Relaxed structures: amorphous Hf70Al24La6 oxide

A learned potential made each cell by melting and quenching, and DFT then relaxed it at 0 K.

A cell of the glass, with its volume free (Al8Hf24La2O63), relaxed in r2SCAN+rVV10:
97
Lattice="10.6437 0 0 0 10.6437 0 0 0 10.6437" pbc="T T T"
Hf 10.392 2.91 0.166
O 8.218 3.012 0.161
O 8.783 7.475 0.151
O 1.415 4.257 0.454
Hf 6.938 8.539 0.459
Hf 2.667 8.986 0.452
Hf 7.645 1.031 0.554
O 6.722 5.245 0.653
O 5.936 10.449 0.737
O 3.996 2.48 0.979
Hf 9.813 6.057 1.144
O 8.266 9.769 1.327
O 0.921 6.877 1.474
O 1.166 9.841 1.484
Hf 5.11 6.118 1.623
O 3.574 7.543 1.574
O 0.77 2.056 1.724
O 6.489 2.26 1.818
O 9.716 4.082 1.875
O 3.655 10.085 2.005
Hf 2.368 3.3 2.134
Hf 7.548 4.041 2.123
Hf 9.955 10.359 2.149
Hf 4.904 1.05 2.187
O 6.329 7.693 2.199
O 8.922 1.459 2.326
O 3.362 5.063 2.489
O 8.519 6.188 2.611
Hf 2.25 6.7 2.932
O 5.908 4.906 3.123
O 9.879 8.639 3.249
O 3.18 1.687 3.256
Hf 2.18 10.44 3.346
Hf 10.168 2.643 3.471
Hf 7.861 7.956 3.635
O 1.313 3.54 3.826
O 0.291 0.575 3.881
O 2.05 8.499 3.927
O 8.299 3.517 3.96
O 7.615 9.884 4.055
O 5.388 1.033 4.227
O 0.889 6.071 4.228
Al 5.218 4.988 4.763
O 3.954 6.328 4.875
O 6.464 7.25 4.988
Hf 0.198 7.836 4.969
Al 6.66 0.169 5.125
O 2.5 0.196 5.284
O 4.137 3.67 5.263
O 8.924 7.385 5.318
Hf 3.841 1.716 5.517
O 9.996 2.387 5.53
O 6.644 4.782 5.879
Hf 8.206 3.395 5.965
La 2.003 4.809 5.988
Hf 4.717 7.922 5.955
Hf 0.548 0.789 6.114
O 5.655 9.71 6.071
O 7.339 1.411 6.242
O 0.307 9.414 6.173
O 2.033 2.286 6.644
O 9.23 5.008 6.591
Hf 7.658 6.49 6.609
O 1.291 7.081 6.576
O 3.468 8.725 7.316
O 4.363 1.225 7.405
O 5.857 7.299 7.463
O 9.622 0.671 7.662
Hf 1.542 8.583 7.82
O 1.422 0.059 7.904
Al 8.042 1.362 7.897
O 3.692 5.677 8.033
O 9.402 7.127 7.982
O 8.313 3.086 8.068
O 0.929 4.96 8.188
Al 9.888 5.436 8.205
Hf 2.682 1.533 8.541
O 7.396 5.598 8.516
La 5.371 9.939 8.501
Hf 5.443 5.93 8.998
Al 10.601 0.349 9.109
O 7.029 0.959 9.233
O 3.128 3.346 9.194
Al 9.135 8.28 9.242
O 7.549 9.022 9.169
O 5.882 3.781 9.315
O 10.633 9.205 9.288
O 0.831 1.946 9.396
Al 7.662 4.07 9.454
Hf 2.312 5.407 9.522
O 2.131 7.526 9.609
O 3.264 10.417 9.777
O 9.559 4.876 9.906
O 5.365 7.554 10.236
Al 4.491 3.474 10.268
O 9.671 0.799 10.606
O 4.153 5.216 10.623

A cell of the glass, with its volume free (Al8Hf24La2O63), relaxed in r2SCAN+rVV10:
97
Lattice="10.6896 0 0 0 10.6896 0 0 0 10.6896" pbc="T T T"
O 8.021 0.174 0.109
Hf 0.604 4.678 0.073
O 8.064 2.803 0.159
O 0.243 0.312 0.515
O 6.65 5.137 0.601
O 8.115 6.962 0.729
O 5.89 1.342 0.93
O 9.476 8.938 0.957
O 0.061 2.764 1.224
O 2.946 1.468 1.352
Hf 6.636 3.334 1.441
O 2.03 5.056 1.409
O 6.5 8.931 1.43
Al 1.226 1.403 1.483
O 4.498 3.442 1.47
O 4.668 6.603 1.509
O 9.926 5.094 1.59
Hf 4.292 8.617 1.682
Hf 9.924 7.151 1.878
Al 10.297 10.132 2.092
Hf 6.654 6.641 2.158
Hf 6.969 0.118 2.381
Hf 3.682 5.055 2.371
Al 9.912 3.659 2.569
O 8.866 0.332 2.669
O 2.685 8.143 2.654
O 4.626 10.402 2.743
O 8.247 3.214 2.803
O 0.887 0.568 2.963
Hf 4.154 1.742 3.025
O 0.09 8.684 3.03
O 6.181 4.893 3.127
O 6.14 2.059 3.283
O 8.289 7.134 3.318
O 5.407 7.917 3.607
O 3.27 3.37 3.795
O 0.319 6.327 3.808
O 0.16 3.521 4.019
Hf 1.559 7.875 4.206
O 3.715 5.778 4.319
O 6.764 10.292 4.351
Hf 7.204 3.589 4.544
Hf 4.873 9.751 4.736
O 8.658 4.948 4.917
O 3.849 0.851 4.988
Al 4.815 6.956 5.018
La 0.65 1.429 5.092
Al 3.706 4.273 5.313
Hf 0.212 5.061 5.412
Hf 8.254 6.918 5.366
O 3.583 8.246 5.432
O 5.367 3.542 5.557
O 1.215 9.362 5.578
O 6.367 6.795 5.812
O 8.908 8.682 6.036
O 8.011 2.593 6.09
O 1.627 6.757 6.12
O 2.101 4.252 6.176
La 7.608 0.185 6.53
O 9.946 0.357 6.563
Al 10.417 9.384 6.572
O 10.538 3.438 6.719
O 5.298 9.952 6.699
O 9.751 6.18 6.751
O 4.235 5.231 6.914
O 1.936 1.472 7.03
Al 2.264 8.508 6.968
Hf 3.896 0.868 7.26
Al 2.656 5.901 7.355
O 5.871 1.709 7.532
Hf 5.444 3.711 7.649
Hf 8.904 3.389 7.848
O 3.064 9.854 7.801
O 0.575 8.533 7.88
Hf 1.528 3.163 8.004
O 7.203 4.623 8.037
O 3.301 7.412 8.036
O 3.616 2.906 8.16
O 8.325 1.573 8.61
O 1.398 5.302 8.551
Hf 10.471 6.836 8.64
Hf 4.706 8.795 8.766
O 8.686 7.642 9.025
O 6.589 9.885 9.001
O 10.507 2.765 9.139
O 9.412 5.038 9.278
O 4.404 0.734 9.381
O 6.114 7.364 9.435
Hf 6.514 1.17 9.621
Hf 7.502 5.92 9.644
O 5.631 3.169 9.743
O 2.05 3.218 10.078
Hf 9.52 1.561 10.439
Hf 3.837 2.395 10.381
Hf 7.793 8.848 10.447
O 3.934 8.986 10.516
O 0.283 6.729 10.656

A cell of the glass, with its volume free (Al8Hf25La2O65), relaxed in r2SCAN+rVV10:
100
Lattice="10.7665 0 0 0 10.7665 0 0 0 10.7665" pbc="T T T"
Al 4.619 3.327 0.078
Hf 1.723 5.9 0.289
Al 3.224 9.084 0.294
O 0.961 2.028 0.358
O 1.397 9.482 0.485
O 6.221 4.007 0.606
O 8.722 4.053 0.64
O 7.613 6.783 0.769
O 7.533 1.483 0.894
O 9.568 10.543 1.202
Hf 10.507 3.304 1.277
O 4.495 8.186 1.252
Hf 6.524 8.402 1.289
O 3.469 10.553 1.28
Hf 2.649 1.588 1.666
Al 0.324 9.913 1.791
O 4 3.231 1.906
O 0.419 5.077 1.891
Hf 7.319 5.1 1.872
O 2.68 6.117 2.015
O 5.455 5.737 2.247
O 6.122 10.434 2.296
O 8.047 9.029 2.47
Hf 7.948 0.552 2.647
O 9.457 2.164 2.634
O 1.094 0.374 2.74
Al 4.189 6.921 2.726
O 1.325 2.856 2.812
O 0.114 8.511 2.894
Hf 4.355 9.906 2.993
Al 4.92 4.171 3.147
O 3.054 8.293 3.299
Hf 1.811 4.811 3.414
O 3.578 0.987 3.473
O 6.725 3.884 3.496
O 8.65 6.271 3.528
O 5.556 8.037 3.495
Al 1.485 7.997 3.861
Hf 9.103 8.247 3.879
Hf 0.041 1.564 4.013
O 3.825 5.46 4.037
O 9.47 10.606 4.079
O 7.418 1.261 4.514
O 1.029 6.382 4.485
O 10.558 3.735 4.626
O 4.686 3.143 4.699
O 4.668 10.071 5.029
O 2.29 3.957 5.192
Hf 9.459 5.321 5.186
Hf 3.99 1.242 5.427
Hf 6.627 3.01 5.402
O 1.481 8.748 5.427
O 7.749 8.993 5.408
Hf 5.785 8.386 5.508
Al 8.505 0.265 5.599
O 1.495 1.357 5.569
O 9.721 7.387 5.725
O 5.443 6.467 6.047
O 9.619 1.71 6.069
O 7.902 4.54 6.053
Hf 3.878 4.872 6.105
O 5.697 1.487 6.414
Hf 0.878 3.308 6.479
Hf 0.993 7.074 6.612
O 10.262 10.058 6.576
O 0.061 5.186 6.796
Hf 1.597 10.314 6.764
O 5.479 4.007 6.925
O 2.852 6.375 7.031
O 3.324 0.463 7.164
Hf 8.855 8.675 7.326
O 7.976 10.666 7.317
O 5.207 8.862 7.353
O 2.604 3.583 7.597
Hf 6.542 5.507 7.772
O 1.967 8.566 7.846
O 7.837 7.078 7.935
Hf 9.855 0.919 7.988
O 10.466 7.542 8.135
O 0.301 2.526 8.241
Hf 3.929 7.743 8.417
O 0.886 0.008 8.601
La 5.269 0.407 8.571
O 5.152 6.291 8.91
O 7.612 4.372 9.011
O 9.485 9.654 9.194
O 8.573 1.696 9.364
Hf 1.936 3.045 9.497
Hf 0.703 8.783 9.486
O 3.971 9.475 9.535
O 5.759 2.369 9.681
La 9.257 5.898 9.723
O 2.596 7.505 10.117
O 0.518 4.452 10.153
Al 7.351 3.013 10.282
O 3.146 4.499 10.361
Hf 8.317 0.027 10.478
O 3.382 1.975 10.459
O 6.803 9.537 10.452
O 0.127 7.189 10.698
